Relaxed surfaces of Mg5CaO6 (C2/m)

Miller indices refer to the conventional cell with roughly a = 5.3 Å, b = 9.2 Å, c = 5.3 Å, beta = 109.5°. A slab's termination, or an adsorbate's site, needn't be the most stable one. Unless it was free, the lattice is the bulk crystal's, which may come from another functional.

A (131) slab (5 Ca, 25 Mg and 30 O atoms), relaxed in r2SCAN:
60
Lattice="6.8175 0 0 2.7101 8.1781 0 0 0 23.8347" pbc="T T F"
Ca 4.082 5.452 7.347
O 4.804 0.7 7.51
O 7.478 2.029 7.644
O 3.375 3.301 7.608
O 6.218 4.719 7.568
O 8.775 6.204 7.606
O 4.826 7.6 7.622
Mg 6.824 0.044 7.676
Mg 2.709 1.375 7.671
Mg 5.482 2.699 7.665
Mg 8.142 4.045 7.679
Mg 6.839 6.831 7.664
Mg 3.415 3.435 9.737
O 1.382 4.1 9.677
Mg 6.104 4.78 9.732
Mg 2.065 6.122 9.723
Ca 4.762 0.685 9.781
O 2.64 1.427 9.792
Mg 0.694 2.042 9.761
O 5.505 2.825 9.771
O 4.064 5.437 9.757
O 6.779 6.708 9.768
Mg 4.737 7.47 9.752
O 2.793 8.14 9.751
O 4.783 7.503 11.807
Mg 0 0 11.917
Mg 2.724 1.369 11.915
O 7.444 1.944 11.931
O 3.493 3.365 11.894
Ca 1.355 4.089 11.917
O 6.035 4.813 11.941
Mg 4.093 5.443 11.878
O 2.084 6.234 11.904
Mg 6.804 6.809 11.92
O 4.744 0.675 12.028
Mg 5.435 2.735 11.957
O 6.888 6.751 14.043
O 6.734 0.038 14.084
Mg 4.79 0.708 14.083
O 2.749 1.47 14.066
Mg 7.463 2.056 14.112
O 5.463 2.741 14.077
Mg 3.424 3.398 14.103
Mg 6.113 4.743 14.098
O 4.023 5.353 14.064
Mg 8.833 6.136 14.074
Ca 4.765 7.493 14.053
O 8.146 4.078 14.157
O 4.702 0.578 16.213
Mg 2.689 1.347 16.171
O 0.753 1.974 16.229
Mg 1.386 4.133 16.155
O 6.153 4.877 16.227
Mg 4.046 5.479 16.17
O 2.05 6.15 16.191
Mg 6.819 6.803 16.164
Mg 2.704 8.134 16.159
O 3.309 3.459 16.266
O 4.724 7.478 16.324
Ca 5.446 2.726 16.487

A (10-1) slab (5 Ca, 25 Mg and 30 O atoms), relaxed in r2SCAN:
60
Lattice="6.0958 0 0 0 9.1603 0 0 0 23.8593" pbc="T T F"
Ca 4.571 4.58 7.356
O 3.063 0 7.514
O 0.061 2.976 7.583
O 2.99 2.971 7.631
O 0.061 6.185 7.583
O 2.99 6.189 7.631
O 0.008 0 7.693
Mg 1.516 1.526 7.678
Mg 4.592 1.498 7.685
Mg 1.519 4.58 7.692
Mg 1.516 7.635 7.678
Mg 4.592 7.662 7.685
Mg 3.07 3.068 9.748
Mg 6.078 3.052 9.749
O 1.518 4.58 9.677
Mg 3.07 6.092 9.748
Mg 6.078 6.108 9.749
Mg 0.002 0 9.783
Ca 3.041 0 9.792
O 1.465 1.609 9.807
O 4.627 1.601 9.759
O 4.579 4.58 9.798
O 1.465 7.551 9.807
O 4.627 7.559 9.759
O 6.086 0 11.816
Mg 1.52 1.549 11.93
Mg 4.567 1.556 11.93
O 3.108 2.989 11.899
Ca 1.52 4.58 11.93
Mg 4.567 4.58 11.93
O 3.108 6.171 11.899
Mg 1.52 7.612 11.93
Mg 4.567 7.605 11.93
O 3.049 0 12.043
O 6.027 2.989 11.96
O 6.027 6.171 11.96
Mg 3.038 0 14.076
Ca 6.094 0 14.067
O 1.574 1.609 14.052
O 4.508 1.601 14.1
Mg 3.057 3.052 14.111
Mg 6.065 3.068 14.111
O 4.556 4.58 14.061
Mg 3.057 6.108 14.111
Mg 6.065 6.092 14.111
O 1.574 7.551 14.052
O 4.508 7.559 14.1
O 1.521 4.58 14.182
O 3.032 0 16.167
Mg 1.523 1.526 16.181
Mg 4.543 1.498 16.174
O 0.049 2.971 16.228
Mg 1.521 4.58 16.168
O 0.049 6.189 16.228
Mg 1.523 7.635 16.181
Mg 4.543 7.662 16.174
O 6.072 0 16.345
O 2.978 2.976 16.276
O 2.978 6.185 16.276
Ca 4.564 4.58 16.504

A (131) slab (8 Ca, 40 Mg and 48 O atoms), relaxed in r2SCAN with the first 26 atoms held:
96
Lattice="6.8175 0 0 2.7101 8.1781 0 0 0 30.3061" pbc="T T F"
O 4.744 0.663 12.01
O 5.471 2.743 13.981
O 6.733 0.052 14.094
Mg 4.782 0.675 14.058
O 2.76 1.466 14.08
Mg 7.486 2.044 14.079
Mg 3.397 3.406 14.075
Mg 6.126 4.767 14.07
O 4.034 5.346 14.069
Mg 8.83 6.137 14.091
O 6.879 6.759 14.055
Ca 4.752 7.495 14.075
O 8.141 4.069 14.168
O 2.05 6.149 16.139
O 4.721 0.573 16.226
Mg 2.699 1.365 16.248
O 0.748 1.987 16.212
Ca 5.439 2.723 16.232
Mg 1.362 4.08 16.215
O 6.157 4.872 16.237
Mg 4.065 5.45 16.237
Mg 6.794 6.812 16.232
Mg 9.523 8.173 16.227
O 3.312 3.458 16.251
O 4.721 7.474 16.325
O 2.737 1.377 18.296
Ca 4.084 5.452 7.339
O 4.808 0.7 7.497
O 7.48 2.028 7.635
O 3.377 3.3 7.601
O 6.22 4.718 7.56
O 8.777 6.204 7.597
O 4.828 7.599 7.61
Mg 6.828 0.043 7.666
Mg 2.711 1.374 7.661
Mg 5.485 2.699 7.656
Mg 8.144 4.044 7.672
Mg 6.841 6.831 7.653
Mg 3.413 3.435 9.729
O 1.383 4.101 9.67
Mg 6.105 4.783 9.723
Mg 2.067 6.123 9.715
Mg 4.74 7.469 9.745
O 2.796 8.138 9.741
Ca 4.766 0.682 9.767
O 2.644 1.423 9.78
Mg 0.7 2.039 9.753
O 5.507 2.825 9.763
O 4.065 5.438 9.751
O 6.78 6.709 9.756
O 4.782 7.504 11.81
Mg 2.727 1.363 11.903
O 7.458 1.94 11.913
Mg 5.434 2.737 11.93
O 3.485 3.365 11.879
Ca 8.171 4.093 11.91
O 6.04 4.826 11.923
Mg 4.094 5.449 11.876
O 2.084 6.234 11.905
Mg 6.801 6.812 11.912
Mg 2.714 8.175 11.912
O 6.84 0.1 18.393
Mg 4.754 0.677 18.403
Mg 7.477 2.042 18.394
Mg 3.39 3.406 18.394
O 8.107 3.984 18.401
Mg 6.097 4.769 18.43
O 4.151 5.392 18.384
Ca 8.838 6.124 18.396
O 6.706 6.852 18.427
Mg 4.757 7.481 18.376
O 5.409 2.713 18.496
O 4.837 0.617 20.526
Ca 2.715 1.357 20.539
O 4.684 7.393 20.544
Mg 6.781 0 20.553
O 7.395 2.08 20.565
Mg 5.451 2.749 20.561
O 3.411 3.508 20.55
Mg 8.124 4.095 20.591
O 6.126 4.779 20.555
Mg 4.086 5.435 20.583
O 8.808 6.117 20.637
Mg 6.778 6.782 20.577
Mg 4.77 0.666 22.645
Mg 7.471 1.996 22.64
Mg 2.048 6.173 22.634
Mg 4.706 7.519 22.65
O 6.818 0.011 22.671
O 5.363 2.619 22.696
Mg 3.35 3.387 22.653
O 1.414 4.014 22.71
O 3.971 5.5 22.747
O 6.814 6.918 22.705
O 2.673 1.339 22.809
Ca 6.108 4.766 22.967

A (10-1) slab (8 Ca, 40 Mg and 48 O atoms), relaxed in r2SCAN with the first 26 atoms held:
96
Lattice="6.0958 0 0 0 9.1603 0 0 0 30.3208" pbc="T T F"
O 3.051 0 12.042
O 4.556 4.58 13.972
Mg 3.039 0 14.083
Ca 6.087 0 14.083
O 1.567 1.606 14.057
O 4.511 1.606 14.11
Mg 3.039 3.03 14.083
Mg 6.087 3.047 14.083
Mg 3.039 6.131 14.083
Mg 6.087 6.114 14.083
O 1.567 7.554 14.057
O 4.511 7.554 14.11
O 1.522 4.58 14.195
O 3.028 0 16.125
Mg 4.559 1.534 16.237
Mg 1.511 1.55 16.237
O 0.039 2.974 16.211
Mg 1.511 4.58 16.237
Ca 4.559 4.58 16.237
O 0.039 6.187 16.211
Mg 1.511 7.61 16.237
Mg 4.559 7.627 16.237
O 6.09 0 16.349
O 2.983 2.974 16.263
O 2.983 6.187 16.263
O 1.499 4.58 18.279
Ca 4.571 4.58 7.352
O 3.064 0 7.505
O 0.062 2.976 7.577
O 2.99 2.971 7.626
O 0.062 6.184 7.577
O 2.99 6.189 7.626
O 0.008 0 7.682
Mg 1.516 1.524 7.67
Mg 4.593 1.497 7.677
Mg 1.519 4.58 7.687
Mg 1.516 7.636 7.67
Mg 4.593 7.663 7.677
Mg 6.081 3.049 9.742
Mg 3.068 3.065 9.741
O 1.519 4.58 9.673
Mg 3.068 6.096 9.741
Mg 6.081 6.111 9.742
Mg 0.002 0 9.776
Ca 3.044 0 9.785
O 1.465 1.604 9.797
O 4.629 1.599 9.752
O 4.579 4.58 9.792
O 1.465 7.556 9.797
O 4.629 7.562 9.752
O 6.086 0 11.818
Mg 1.518 1.54 11.92
Mg 4.569 1.552 11.926
O 3.102 2.979 11.888
O 6.035 2.982 11.945
Ca 1.522 4.58 11.926
Mg 4.569 4.58 11.908
O 3.102 6.181 11.888
O 6.035 6.179 11.945
Mg 1.518 7.621 11.92
Mg 4.569 7.608 11.926
Ca 3.028 0 18.394
Mg 6.077 0 18.413
O 1.448 1.601 18.433
O 4.611 1.599 18.376
Mg 3.032 3.04 18.401
Mg 6.076 3.028 18.395
Mg 3.032 6.12 18.401
Mg 6.076 6.133 18.395
O 1.448 7.56 18.433
O 4.611 7.562 18.376
O 4.56 4.58 18.503
O 6.067 0 20.529
O 3.085 2.976 20.524
Ca 1.506 4.58 20.536
Mg 4.548 4.58 20.545
O 3.085 6.184 20.524
O 3.031 0 20.648
Mg 1.482 1.516 20.58
Mg 4.565 1.531 20.579
O 6.017 2.981 20.569
O 6.017 6.179 20.569
Mg 1.482 7.645 20.58
Mg 4.565 7.629 20.579
Mg 3.031 0 22.634
Mg 6.053 3.083 22.644
O 4.542 4.58 22.639
Mg 6.053 6.077 22.644
O 1.56 1.609 22.695
O 4.488 1.604 22.744
Mg 3.034 3.056 22.65
Mg 3.034 6.104 22.65
O 1.56 7.551 22.695
O 4.488 7.556 22.744
O 1.486 4.58 22.815
Ca 6.075 0 22.969
